Relaxed structures from a DFT study of an adlayer of MoCp on Mo(111)

They can include metastable forms and reference structures, such as a clean host or a free molecule. Learned potentials proposed many of the starting structures, and made any amorphous part.

A slab (C10H10Mo110), relaxed in rev-vdW-DF2 with the first 54 atoms held:
130
Lattice="13.3588 0 0 -6.6794 11.5691 0 0 0 30" pbc="T T F"
Mo 0 2.571 6
Mo 4.453 2.571 6
Mo 8.906 2.571 6
Mo -2.226 6.427 6
Mo 2.227 6.427 6
Mo 6.679 6.427 6
Mo -4.453 10.284 6
Mo 0 10.284 6
Mo 4.453 10.284 6
Mo 2.227 1.286 6.909
Mo 6.679 1.286 6.909
Mo 11.132 1.286 6.909
Mo 0 5.142 6.909
Mo 4.453 5.142 6.909
Mo 8.906 5.142 6.909
Mo -2.226 8.998 6.909
Mo 2.226 8.998 6.909
Mo 6.679 8.998 6.909
Mo 0 0 7.818
Mo 4.453 0 7.818
Mo 8.906 0 7.818
Mo -2.227 3.856 7.818
Mo 2.226 3.856 7.818
Mo 6.679 3.856 7.818
Mo -4.453 7.713 7.818
Mo 0 7.713 7.818
Mo 4.453 7.713 7.818
Mo 0 2.571 8.727
Mo 4.453 2.571 8.727
Mo 8.906 2.571 8.727
Mo -2.226 6.427 8.727
Mo 2.227 6.427 8.727
Mo 6.679 6.427 8.727
Mo -4.453 10.284 8.727
Mo 0 10.284 8.727
Mo 4.453 10.284 8.727
Mo 2.227 1.286 9.636
Mo 6.679 1.286 9.636
Mo 11.132 1.286 9.636
Mo 0 5.142 9.636
Mo 4.453 5.142 9.636
Mo 8.906 5.142 9.636
Mo -2.226 8.998 9.636
Mo 2.226 8.998 9.636
Mo 6.679 8.998 9.636
Mo 0 0 10.545
Mo 4.453 0 10.545
Mo 8.906 0 10.545
Mo -2.227 3.856 10.545
Mo 2.226 3.856 10.545
Mo 6.679 3.856 10.545
Mo -4.453 7.713 10.545
Mo 0 7.713 10.545
Mo 4.453 7.713 10.545
Mo -0.006 2.572 11.453
Mo 4.451 2.574 11.474
Mo 8.912 2.568 11.474
Mo -2.222 6.426 11.461
Mo 2.222 6.427 11.472
Mo 6.678 6.428 11.477
Mo -4.459 10.284 11.469
Mo 0.004 10.283 11.465
Mo 4.452 10.287 11.455
Mo 2.244 1.287 12.391
Mo 6.676 1.292 12.396
Mo 11.123 1.289 12.38
Mo 4.46 5.137 12.401
Mo 8.896 5.142 12.405
Mo -0.002 5.151 12.386
Mo -2.23 8.998 12.388
Mo 2.235 9 12.358
Mo 6.687 8.974 12.386
Mo 0.001 -0.001 13.298
Mo 6.69 3.845 13.3
Mo -2.222 3.857 13.297
Mo 2.215 3.861 13.299
Mo -4.443 7.718 13.294
Mo 0.021 7.728 13.3
Mo 4.434 7.726 13.292
Mo -2.225 11.562 13.294
Mo 2.231 11.553 13.295
Mo 4.491 10.292 14.114
Mo 0.006 2.557 14.157
Mo 2.252 6.426 14.22
Mo 0.008 10.299 14.216
Mo 8.905 2.538 14.292
Mo 4.454 2.577 14.288
Mo -2.229 6.426 14.254
Mo 6.645 6.421 14.299
Mo -4.472 10.29 14.267
Mo 2.251 1.294 15.045
Mo 6.678 1.259 15.036
Mo 8.896 5.149 15.018
Mo 0.001 5.171 15.042
Mo 4.447 5.155 15.042
Mo -2.214 8.999 15.015
Mo 6.704 8.964 15.047
Mo 11.132 1.31 15.074
Mo 2.237 9.007 15.122
Mo 6.696 3.84 15.742
Mo -2.211 3.857 15.806
Mo 2.199 3.868 15.801
Mo -4.437 7.718 15.754
Mo -0.071 7.695 15.778
Mo -2.223 11.556 15.753
Mo 4.424 7.739 15.907
Mo 2.234 11.531 15.903
Mo 6.655 11.567 15.888
Mo 4.558 10.323 16.638
Mo 0.019 2.613 16.751
C 2.48 8.26 17.384
C 1.719 9.546 17.37
H 1.945 7.316 17.565
H 0.636 9.534 17.576
C 3.76 8.516 18.093
C 2.568 10.556 18.069
H 4.327 7.728 18.599
C 3.734 9.874 18.609
H 2.142 11.428 18.578
C 0.532 3.809 18.725
H 0.951 4.813 18.719
C 0.334 1.507 18.806
C -0.979 2.067 18.827
H 2.353 2.495 18.775
C 1.27 2.59 18.756
C -0.863 3.487 18.754
H -1.682 4.203 18.806
H 0.585 0.451 18.891
H 11.448 1.508 18.868
H 4.345 10.235 19.438

A slab (C10H10Mo110), relaxed in rev-vdW-DF2 with the first 54 atoms held:
130
Lattice="13.3588 0 0 -6.6794 11.5691 0 0 0 30" pbc="T T F"
Mo 0 2.571 6
Mo 4.453 2.571 6
Mo 8.906 2.571 6
Mo -2.226 6.427 6
Mo 2.227 6.427 6
Mo 6.679 6.427 6
Mo -4.453 10.284 6
Mo 0 10.284 6
Mo 4.453 10.284 6
Mo 2.227 1.286 6.909
Mo 6.679 1.286 6.909
Mo 11.132 1.286 6.909
Mo 0 5.142 6.909
Mo 4.453 5.142 6.909
Mo 8.906 5.142 6.909
Mo -2.226 8.998 6.909
Mo 2.226 8.998 6.909
Mo 6.679 8.998 6.909
Mo 0 0 7.818
Mo 4.453 0 7.818
Mo 8.906 0 7.818
Mo -2.227 3.856 7.818
Mo 2.226 3.856 7.818
Mo 6.679 3.856 7.818
Mo -4.453 7.713 7.818
Mo 0 7.713 7.818
Mo 4.453 7.713 7.818
Mo 0 2.571 8.727
Mo 4.453 2.571 8.727
Mo 8.906 2.571 8.727
Mo -2.226 6.427 8.727
Mo 2.227 6.427 8.727
Mo 6.679 6.427 8.727
Mo -4.453 10.284 8.727
Mo 0 10.284 8.727
Mo 4.453 10.284 8.727
Mo 2.227 1.286 9.636
Mo 6.679 1.286 9.636
Mo 11.132 1.286 9.636
Mo 0 5.142 9.636
Mo 4.453 5.142 9.636
Mo 8.906 5.142 9.636
Mo -2.226 8.998 9.636
Mo 2.226 8.998 9.636
Mo 6.679 8.998 9.636
Mo 0 0 10.545
Mo 4.453 0 10.545
Mo 8.906 0 10.545
Mo -2.227 3.856 10.545
Mo 2.226 3.856 10.545
Mo 6.679 3.856 10.545
Mo -4.453 7.713 10.545
Mo 0 7.713 10.545
Mo 4.453 7.713 10.545
Mo -0.006 2.572 11.453
Mo 4.451 2.574 11.474
Mo 8.912 2.568 11.474
Mo -2.222 6.426 11.461
Mo 2.222 6.427 11.471
Mo 6.678 6.428 11.477
Mo -4.459 10.284 11.469
Mo 0.004 10.283 11.465
Mo 4.452 10.287 11.455
Mo 2.244 1.287 12.391
Mo 6.676 1.292 12.396
Mo 11.123 1.289 12.38
Mo 4.46 5.137 12.401
Mo 8.896 5.142 12.405
Mo -0.003 5.151 12.386
Mo -2.23 8.998 12.389
Mo 2.235 8.999 12.358
Mo 6.687 8.974 12.386
Mo 0.001 -0.001 13.298
Mo 6.69 3.844 13.3
Mo -2.223 3.857 13.297
Mo 2.215 3.861 13.299
Mo -4.443 7.718 13.293
Mo 0.021 7.728 13.3
Mo 4.434 7.726 13.292
Mo -2.226 11.562 13.294
Mo 2.231 11.553 13.295
Mo 4.49 10.292 14.114
Mo 0.006 2.557 14.157
Mo 2.252 6.426 14.22
Mo 0.008 10.299 14.216
Mo 8.905 2.538 14.291
Mo 4.454 2.577 14.288
Mo -2.229 6.426 14.254
Mo 6.645 6.421 14.3
Mo -4.472 10.29 14.267
Mo 2.251 1.294 15.046
Mo 6.678 1.259 15.037
Mo 8.896 5.149 15.018
Mo 0.001 5.171 15.042
Mo 4.446 5.154 15.042
Mo -2.214 8.998 15.015
Mo 6.704 8.964 15.046
Mo 11.132 1.31 15.073
Mo 2.237 9.007 15.122
Mo 6.696 3.84 15.742
Mo -2.213 3.857 15.806
Mo 2.198 3.867 15.801
Mo -4.437 7.718 15.754
Mo -0.071 7.695 15.778
Mo -2.223 11.556 15.754
Mo 4.423 7.739 15.906
Mo 2.234 11.531 15.903
Mo 6.654 11.568 15.887
Mo 4.559 10.323 16.637
Mo 0.015 2.614 16.751
C 2.479 8.26 17.384
C 1.72 9.547 17.37
H 1.944 7.316 17.565
H 0.637 9.535 17.577
C 3.759 8.514 18.091
C 2.57 10.555 18.07
H 4.326 7.725 18.597
C 3.735 9.871 18.609
H 2.145 11.428 18.579
C -0.924 3.444 18.746
C 0.451 3.839 18.726
H 0.816 4.863 18.715
C 0.376 1.531 18.812
C -0.965 2.019 18.823
H 2.34 2.624 18.791
C 1.253 2.661 18.762
H -1.781 4.115 18.795
H 0.682 0.49 18.899
H 11.493 1.413 18.86
H 4.347 10.231 19.439

A slab (C15H15Mo111), relaxed in rev-vdW-DF2 with the first 54 atoms held:
141
Lattice="13.3588 0 0 -6.6794 11.5691 0 0 0 30" pbc="T T F"
Mo 0 2.571 6
Mo 4.453 2.571 6
Mo 8.906 2.571 6
Mo -2.226 6.427 6
Mo 2.227 6.427 6
Mo 6.679 6.427 6
Mo -4.453 10.284 6
Mo 0 10.284 6
Mo 4.453 10.284 6
Mo 2.227 1.286 6.909
Mo 6.679 1.286 6.909
Mo 11.132 1.286 6.909
Mo 0 5.142 6.909
Mo 4.453 5.142 6.909
Mo 8.906 5.142 6.909
Mo -2.226 8.998 6.909
Mo 2.226 8.998 6.909
Mo 6.679 8.998 6.909
Mo 0 0 7.818
Mo 4.453 0 7.818
Mo 8.906 0 7.818
Mo -2.227 3.856 7.818
Mo 2.226 3.856 7.818
Mo 6.679 3.856 7.818
Mo -4.453 7.713 7.818
Mo 0 7.713 7.818
Mo 4.453 7.713 7.818
Mo 0 2.571 8.727
Mo 4.453 2.571 8.727
Mo 8.906 2.571 8.727
Mo -2.226 6.427 8.727
Mo 2.227 6.427 8.727
Mo 6.679 6.427 8.727
Mo -4.453 10.284 8.727
Mo 0 10.284 8.727
Mo 4.453 10.284 8.727
Mo 2.227 1.286 9.636
Mo 6.679 1.286 9.636
Mo 11.132 1.286 9.636
Mo 0 5.142 9.636
Mo 4.453 5.142 9.636
Mo 8.906 5.142 9.636
Mo -2.226 8.998 9.636
Mo 2.226 8.998 9.636
Mo 6.679 8.998 9.636
Mo 0 0 10.545
Mo 4.453 0 10.545
Mo 8.906 0 10.545
Mo -2.227 3.856 10.545
Mo 2.226 3.856 10.545
Mo 6.679 3.856 10.545
Mo -4.453 7.713 10.545
Mo 0 7.713 10.545
Mo 4.453 7.713 10.545
Mo -0.001 2.566 11.458
Mo 4.448 2.569 11.479
Mo 8.907 2.568 11.48
Mo -2.222 6.43 11.464
Mo 2.224 6.427 11.468
Mo 6.676 6.43 11.48
Mo -4.458 10.287 11.459
Mo -0.003 10.282 11.469
Mo 4.459 10.289 11.464
Mo 2.24 1.292 12.386
Mo 6.677 1.296 12.399
Mo 11.115 1.294 12.384
Mo 0 5.146 12.38
Mo 4.463 5.134 12.398
Mo 8.892 5.132 12.4
Mo -2.222 8.993 12.379
Mo 2.24 9.004 12.355
Mo 6.68 8.976 12.383
Mo 0.008 0.004 13.308
Mo 6.673 3.848 13.301
Mo -2.213 3.859 13.286
Mo 2.217 3.856 13.301
Mo -4.442 7.718 13.282
Mo 0.026 7.728 13.293
Mo 4.436 7.728 13.292
Mo 2.232 11.544 13.294
Mo -2.231 11.558 13.308
Mo 4.495 10.305 14.126
Mo 0.002 2.547 14.169
Mo -2.235 6.419 14.24
Mo 2.257 6.422 14.205
Mo -4.472 10.29 14.17
Mo 0.014 10.31 14.207
Mo 8.895 2.54 14.299
Mo 4.45 2.565 14.298
Mo 6.657 6.425 14.297
Mo 6.688 1.268 15.045
Mo 8.89 5.127 15.014
Mo 0.005 5.176 15.027
Mo 4.445 5.155 15.04
Mo -2.195 8.982 15.031
Mo 2.248 1.298 15.099
Mo 11.118 1.316 15.075
Mo 2.242 9.002 15.121
Mo 6.701 8.966 15.074
Mo 6.67 3.85 15.745
Mo -2.209 3.867 15.799
Mo 2.192 3.872 15.816
Mo -4.427 7.713 15.799
Mo -0.051 7.688 15.775
Mo -2.235 11.523 15.814
Mo 0.005 0.003 15.949
Mo 4.423 7.735 15.908
Mo 2.233 11.52 15.912
Mo 4.551 10.338 16.65
Mo -0.043 2.688 16.768
Mo -4.393 10.176 16.771
C 2.461 8.262 17.374
C 1.714 9.556 17.375
H 1.915 7.325 17.565
H 0.629 9.552 17.563
C 3.75 8.503 18.079
C 2.566 10.552 18.082
H -0.803 5.229 18.389
H -3.62 7.609 18.365
C -0.504 4.195 18.547
C -3.911 8.657 18.493
H 4.291 7.703 18.598
H -1.922 9.704 18.569
C -3.006 9.76 18.639
C 3.735 9.86 18.611
H 2.145 11.421 18.601
C -1.384 3.08 18.68
H 10.885 3.115 18.674
C 0.839 3.723 18.688
H 1.736 4.342 18.71
H 7.216 8.549 18.715
C -5.233 9.144 18.736
C -0.586 1.919 18.932
C -3.771 10.92 18.942
C 0.781 2.32 18.952
C -5.151 10.542 18.988
H 3.317 0.341 19.129
H 12.381 0.921 19.107
H 1.64 1.684 19.127
H -5.987 11.186 19.235
H 4.323 10.197 19.466

A slab (C15H15Mo111), relaxed in rev-vdW-DF2 with the first 54 atoms held:
141
Lattice="13.3588 0 0 -6.6794 11.5691 0 0 0 30" pbc="T T F"
Mo 0 2.571 6
Mo 4.453 2.571 6
Mo 8.906 2.571 6
Mo -2.226 6.427 6
Mo 2.227 6.427 6
Mo 6.679 6.427 6
Mo -4.453 10.284 6
Mo 0 10.284 6
Mo 4.453 10.284 6
Mo 2.227 1.286 6.909
Mo 6.679 1.286 6.909
Mo 11.132 1.286 6.909
Mo 0 5.142 6.909
Mo 4.453 5.142 6.909
Mo 8.906 5.142 6.909
Mo -2.226 8.998 6.909
Mo 2.226 8.998 6.909
Mo 6.679 8.998 6.909
Mo 0 0 7.818
Mo 4.453 0 7.818
Mo 8.906 0 7.818
Mo -2.227 3.856 7.818
Mo 2.226 3.856 7.818
Mo 6.679 3.856 7.818
Mo -4.453 7.713 7.818
Mo 0 7.713 7.818
Mo 4.453 7.713 7.818
Mo 0 2.571 8.727
Mo 4.453 2.571 8.727
Mo 8.906 2.571 8.727
Mo -2.226 6.427 8.727
Mo 2.227 6.427 8.727
Mo 6.679 6.427 8.727
Mo -4.453 10.284 8.727
Mo 0 10.284 8.727
Mo 4.453 10.284 8.727
Mo 2.227 1.286 9.636
Mo 6.679 1.286 9.636
Mo 11.132 1.286 9.636
Mo 0 5.142 9.636
Mo 4.453 5.142 9.636
Mo 8.906 5.142 9.636
Mo -2.226 8.998 9.636
Mo 2.226 8.998 9.636
Mo 6.679 8.998 9.636
Mo 0 0 10.545
Mo 4.453 0 10.545
Mo 8.906 0 10.545
Mo -2.227 3.856 10.545
Mo 2.226 3.856 10.545
Mo 6.679 3.856 10.545
Mo -4.453 7.713 10.545
Mo 0 7.713 10.545
Mo 4.453 7.713 10.545
Mo 0.013 2.567 11.457
Mo 4.444 2.571 11.457
Mo 8.9 2.569 11.473
Mo -2.228 6.429 11.475
Mo 2.232 6.417 11.472
Mo 6.674 6.428 11.475
Mo -4.456 10.294 11.456
Mo -0.004 10.289 11.47
Mo 4.461 10.285 11.466
Mo 2.228 1.285 12.376
Mo 6.698 1.287 12.382
Mo 11.117 1.289 12.388
Mo -0.004 5.148 12.39
Mo 4.459 5.133 12.374
Mo 8.902 5.139 12.384
Mo -2.218 8.985 12.388
Mo 2.233 8.995 12.391
Mo 6.671 8.987 12.395
Mo 0.008 0.005 13.32
Mo 4.446 0.002 13.313
Mo -2.218 3.848 13.274
Mo 2.242 3.849 13.317
Mo 6.646 3.857 13.292
Mo -4.454 7.729 13.285
Mo 0.019 7.717 13.291
Mo 4.444 7.699 13.298
Mo 2.23 11.558 13.291
Mo 4.472 2.55 14.145
Mo -0.008 2.569 14.166
Mo 6.702 6.398 14.233
Mo -4.454 10.279 14.163
Mo 8.886 2.603 14.274
Mo -2.241 6.414 14.258
Mo 2.243 6.396 14.257
Mo -0.01 10.3 14.266
Mo 4.473 10.298 14.252
Mo 11.109 1.288 15.039
Mo 8.889 5.146 15.019
Mo -0.001 5.165 15.044
Mo -2.206 8.963 15.034
Mo 2.251 8.998 15.017
Mo 2.217 1.279 15.131
Mo 6.721 1.271 15.06
Mo 4.479 5.192 15.145
Mo 6.653 8.968 15.051
Mo 11.122 3.859 15.79
Mo -4.443 7.717 15.794
Mo 0.022 7.715 15.75
Mo 4.437 7.78 15.809
Mo 2.238 11.544 15.766
Mo 0.032 0.02 15.885
Mo 4.433 0.024 15.886
Mo 2.177 3.772 15.889
Mo 6.698 3.792 15.93
Mo 4.517 2.586 16.664
Mo -0.124 2.649 16.786
Mo -4.409 10.168 16.757
C 4.618 5.837 17.291
C 5.964 5.332 17.63
C 3.695 4.716 17.685
H 6.84 5.979 17.68
H 4.325 6.835 17.741
H 2.646 4.96 17.928
C 5.854 4.075 18.307
H -2.214 4.418 18.308
H -2.632 8.235 18.424
C -1.398 3.697 18.452
C 4.448 3.753 18.491
H 10.886 1.729 18.579
H 8.052 7.842 18.638
C -3.384 9.008 18.563
C 11.813 2.289 18.662
C -0.028 4.035 18.706
H 0.384 5.04 18.678
C -4.793 8.804 18.651
C -3.129 10.406 18.722
H -2.145 10.874 18.763
H 6.664 3.609 18.869
C -5.412 10.073 18.888
C -4.38 11.055 18.949
C -0.269 1.757 18.989
C 0.667 2.838 19.029
H 6.882 10.225 19.038
H 2.17 0.551 19.111
H -0.066 0.723 19.242
H 1.718 2.766 19.295
H 4.047 3.158 19.315

A slab (C15H15Mo111), relaxed in rev-vdW-DF2 with the first 54 atoms held:
141
Lattice="13.3588 0 0 -6.6794 11.5691 0 0 0 30" pbc="T T F"
Mo 0 2.571 6
Mo 4.453 2.571 6
Mo 8.906 2.571 6
Mo -2.226 6.427 6
Mo 2.227 6.427 6
Mo 6.679 6.427 6
Mo -4.453 10.284 6
Mo 0 10.284 6
Mo 4.453 10.284 6
Mo 2.227 1.286 6.909
Mo 6.679 1.286 6.909
Mo 11.132 1.286 6.909
Mo 0 5.142 6.909
Mo 4.453 5.142 6.909
Mo 8.906 5.142 6.909
Mo -2.226 8.998 6.909
Mo 2.226 8.998 6.909
Mo 6.679 8.998 6.909
Mo 0 0 7.818
Mo 4.453 0 7.818
Mo 8.906 0 7.818
Mo -2.227 3.856 7.818
Mo 2.226 3.856 7.818
Mo 6.679 3.856 7.818
Mo -4.453 7.713 7.818
Mo 0 7.713 7.818
Mo 4.453 7.713 7.818
Mo 0 2.571 8.727
Mo 4.453 2.571 8.727
Mo 8.906 2.571 8.727
Mo -2.226 6.427 8.727
Mo 2.227 6.427 8.727
Mo 6.679 6.427 8.727
Mo -4.453 10.284 8.727
Mo 0 10.284 8.727
Mo 4.453 10.284 8.727
Mo 2.227 1.286 9.636
Mo 6.679 1.286 9.636
Mo 11.132 1.286 9.636
Mo 0 5.142 9.636
Mo 4.453 5.142 9.636
Mo 8.906 5.142 9.636
Mo -2.226 8.998 9.636
Mo 2.226 8.998 9.636
Mo 6.679 8.998 9.636
Mo 0 0 10.545
Mo 4.453 0 10.545
Mo 8.906 0 10.545
Mo -2.227 3.856 10.545
Mo 2.226 3.856 10.545
Mo 6.679 3.856 10.545
Mo -4.453 7.713 10.545
Mo 0 7.713 10.545
Mo 4.453 7.713 10.545
Mo 0.002 2.565 11.454
Mo 4.45 2.571 11.459
Mo 8.904 2.572 11.474
Mo -2.234 6.428 11.472
Mo 2.233 6.422 11.476
Mo 6.675 6.427 11.459
Mo -4.455 10.287 11.475
Mo -0.005 10.294 11.473
Mo 4.456 10.286 11.468
Mo 2.227 1.276 12.384
Mo 6.67 1.28 12.367
Mo 11.127 1.278 12.383
Mo 4.454 5.147 12.375
Mo 8.913 5.144 12.374
Mo -0.005 5.158 12.386
Mo -2.225 8.993 12.392
Mo 2.223 9 12.389
Mo 6.684 8.98 12.371
Mo 4.449 0.022 13.309
Mo 8.901 0.015 13.296
Mo 2.225 3.85 13.311
Mo 6.683 3.824 13.297
Mo 11.128 3.846 13.292
Mo 0.013 7.712 13.293
Mo 4.463 7.727 13.296
Mo 8.887 7.723 13.302
Mo 6.682 11.557 13.296
Mo 6.666 6.38 14.141
Mo -0.004 2.583 14.155
Mo 4.46 2.598 14.16
Mo 8.886 2.584 14.224
Mo 4.464 10.263 14.204
Mo -2.234 6.43 14.267
Mo 2.264 6.42 14.269
Mo -4.454 10.268 14.253
Mo -0.011 10.29 14.262
Mo 8.896 5.148 15.047
Mo -0.017 5.159 15.031
Mo -2.216 8.986 15.027
Mo 2.232 9.027 15.012
Mo 6.713 1.237 15.133
Mo 2.199 1.277 15.093
Mo 11.129 1.257 15.051
Mo 4.443 5.152 15.103
Mo 6.679 9 15.126
Mo 0.014 7.709 15.744
Mo -2.224 3.856 15.799
Mo -4.406 7.674 15.817
Mo 2.272 11.542 15.804
Mo -2.314 11.552 15.824
Mo -0.006 0.06 15.851
Mo 2.225 3.827 15.885
Mo 4.42 7.692 15.917
Mo 6.665 3.895 16.016
Mo 4.48 2.59 16.677
Mo 6.639 6.427 16.668
Mo -0.05 2.643 16.775
C 7.349 1.062 17.279
C 6.5 9.722 17.278
H 8.062 0.306 17.737
C 5.918 0.799 17.657
C 7.572 2.481 17.667
C 7.44 8.611 17.651
C 5.168 9.206 17.654
H 4.287 9.842 17.72
H 6.795 10.723 17.736
H 8.573 2.895 17.791
H -4.863 8.865 17.865
H -1.074 11.324 17.855
C 5.305 7.947 18.317
C 6.423 2.958 18.39
C 5.449 1.892 18.501
C 6.717 7.637 18.468
H -0.287 5.123 18.593
C -1.346 3.145 18.672
H 10.96 3.432 18.666
C -0.234 4.041 18.681
C -0.839 1.815 18.847
C 0.958 3.269 18.819
H 11.916 0.915 18.924
C 0.579 1.894 18.937
H 1.969 3.666 18.907
H 4.508 7.465 18.884
H 6.417 3.844 19.022
H 1.262 1.06 19.079
H 4.693 1.805 19.286
H 7.154 7.052 19.281

A slab (C15H15Mo111), relaxed in rev-vdW-DF2 with the first 54 atoms held:
141
Lattice="13.3588 0 0 -6.6794 11.5691 0 0 0 30" pbc="T T F"
Mo 0 2.571 6
Mo 4.453 2.571 6
Mo 8.906 2.571 6
Mo -2.226 6.427 6
Mo 2.227 6.427 6
Mo 6.679 6.427 6
Mo -4.453 10.284 6
Mo 0 10.284 6
Mo 4.453 10.284 6
Mo 2.227 1.286 6.909
Mo 6.679 1.286 6.909
Mo 11.132 1.286 6.909
Mo 0 5.142 6.909
Mo 4.453 5.142 6.909
Mo 8.906 5.142 6.909
Mo -2.226 8.998 6.909
Mo 2.226 8.998 6.909
Mo 6.679 8.998 6.909
Mo 0 0 7.818
Mo 4.453 0 7.818
Mo 8.906 0 7.818
Mo -2.227 3.856 7.818
Mo 2.226 3.856 7.818
Mo 6.679 3.856 7.818
Mo -4.453 7.713 7.818
Mo 0 7.713 7.818
Mo 4.453 7.713 7.818
Mo 0 2.571 8.727
Mo 4.453 2.571 8.727
Mo 8.906 2.571 8.727
Mo -2.226 6.427 8.727
Mo 2.227 6.427 8.727
Mo 6.679 6.427 8.727
Mo -4.453 10.284 8.727
Mo 0 10.284 8.727
Mo 4.453 10.284 8.727
Mo 2.227 1.286 9.636
Mo 6.679 1.286 9.636
Mo 11.132 1.286 9.636
Mo 0 5.142 9.636
Mo 4.453 5.142 9.636
Mo 8.906 5.142 9.636
Mo -2.226 8.998 9.636
Mo 2.226 8.998 9.636
Mo 6.679 8.998 9.636
Mo 0 0 10.545
Mo 4.453 0 10.545
Mo 8.906 0 10.545
Mo -2.227 3.856 10.545
Mo 2.226 3.856 10.545
Mo 6.679 3.856 10.545
Mo -4.453 7.713 10.545
Mo 0 7.713 10.545
Mo 4.453 7.713 10.545
Mo -0.001 2.567 11.458
Mo 4.448 2.57 11.479
Mo 8.906 2.568 11.48
Mo -2.223 6.431 11.464
Mo 2.224 6.427 11.468
Mo 6.676 6.431 11.481
Mo -4.458 10.287 11.459
Mo -0.003 10.283 11.469
Mo 4.459 10.289 11.464
Mo 2.24 1.293 12.386
Mo 6.677 1.297 12.399
Mo 11.114 1.295 12.383
Mo -0.001 5.146 12.38
Mo 4.462 5.134 12.398
Mo 8.892 5.133 12.401
Mo -2.223 8.994 12.379
Mo 2.24 9.005 12.355
Mo 6.68 8.977 12.384
Mo 0.008 0.005 13.308
Mo 6.672 3.849 13.302
Mo -2.214 3.86 13.284
Mo 2.217 3.857 13.302
Mo -4.443 7.72 13.285
Mo 0.025 7.729 13.293
Mo 4.436 7.729 13.293
Mo 2.232 11.545 13.293
Mo -2.232 11.559 13.307
Mo 4.495 10.306 14.126
Mo 0 2.548 14.17
Mo -2.235 6.419 14.24
Mo 2.256 6.423 14.205
Mo -4.472 10.293 14.169
Mo 0.014 10.31 14.207
Mo 8.894 2.541 14.298
Mo 4.45 2.566 14.298
Mo 6.656 6.426 14.298
Mo 6.688 1.27 15.044
Mo 8.889 5.13 15.014
Mo 0.005 5.177 15.027
Mo 4.444 5.156 15.04
Mo -2.195 8.983 15.031
Mo 2.246 1.302 15.099
Mo 11.117 1.317 15.073
Mo 2.242 9.003 15.121
Mo 6.701 8.968 15.075
Mo 6.67 3.851 15.745
Mo -2.212 3.868 15.798
Mo 2.19 3.872 15.817
Mo -4.427 7.717 15.8
Mo -0.051 7.689 15.775
Mo -2.233 11.524 15.813
Mo 0.004 0.005 15.949
Mo 4.422 7.736 15.909
Mo 2.233 11.522 15.911
Mo 4.55 10.339 16.649
Mo -0.057 2.693 16.77
Mo -4.39 10.188 16.768
C 2.46 8.265 17.374
C 1.713 9.559 17.375
H 1.913 7.327 17.565
H 0.628 9.555 17.562
C 3.749 8.505 18.079
C 2.565 10.554 18.082
H -0.865 5.252 18.347
H -3.529 7.694 18.422
C -0.571 4.219 18.521
C -3.86 8.73 18.532
C -1.455 3.105 18.635
H 10.814 3.14 18.601
H 4.29 7.705 18.598
C -2.999 9.871 18.649
H -1.913 9.856 18.59
C 3.733 9.862 18.611
H 2.144 11.423 18.601
C 0.766 3.748 18.71
H 7.272 8.542 18.742
H 1.663 4.367 18.75
C -5.2 9.171 18.752
C -0.666 1.946 18.925
C -3.811 11.009 18.918
C 0.699 2.349 18.987
C -5.175 10.58 18.966
H 3.239 0.45 19.074
H 12.297 0.95 19.101
H 1.55 1.715 19.206
H -6.038 11.196 19.188
H 4.322 10.198 19.467
